Relaxed crystal structures

K2Mn(SeO3)2 (R-3m), relaxed in r2SCAN+U:
{"group": "R-3m", "cell": {"a": 5.62, "c": 18.644}, "sites": [["K", "6c", 0, 0, 0.1951], ["Mn", "3a", 0, 0, 0], ["Se", "6c", 0, 0, 0.372], ["O", "18h", 0.1588, 0.8412, 0.59]]}

Mn2SeO6 (P312), relaxed in r2SCAN+U:
{"group": "P312", "cell": {"a": 4.848, "c": 4.639}, "sites": [["Mn", "1a", 0, 0, 0], ["Mn", "1d", "1/3", "2/3", 0.5], ["Se", "1f", "2/3", "1/3", 0.5], ["O", "6l", 0.3721, 0.0141, 0.2818]]}

FeCrSeO6 (P312), relaxed in r2SCAN+U:
{"group": "P312", "cell": {"a": 4.859, "c": 4.344}, "sites": [["Fe", "1a", 0, 0, 0], ["Cr", "1d", "1/3", "2/3", 0.5], ["Se", "1f", "2/3", "1/3", 0.5], ["O", "6l", 0.3613, 0.0207, 0.2675]]}

KMn(SeO3)2 (P-1), relaxed in r2SCAN+U:
{"group": "P-1", "cell": {"a": 5.332, "b": 5.581, "c": 6.497, "alpha": 95.68, "beta": 106.45, "gamma": 118.46}, "sites": [["K", "1a", 0, 0, 0], ["Mn", "1g", 0, 0.5, 0.5], ["Se", "2i", 0.3759, 0.2019, 0.5751], ["O", "2i", 0.2311, 0.5568, 0.3057], ["O", "2i", 0.2487, 0.3869, 0.6988], ["O", "2i", 0.3274, 0.9567, 0.7149]]}
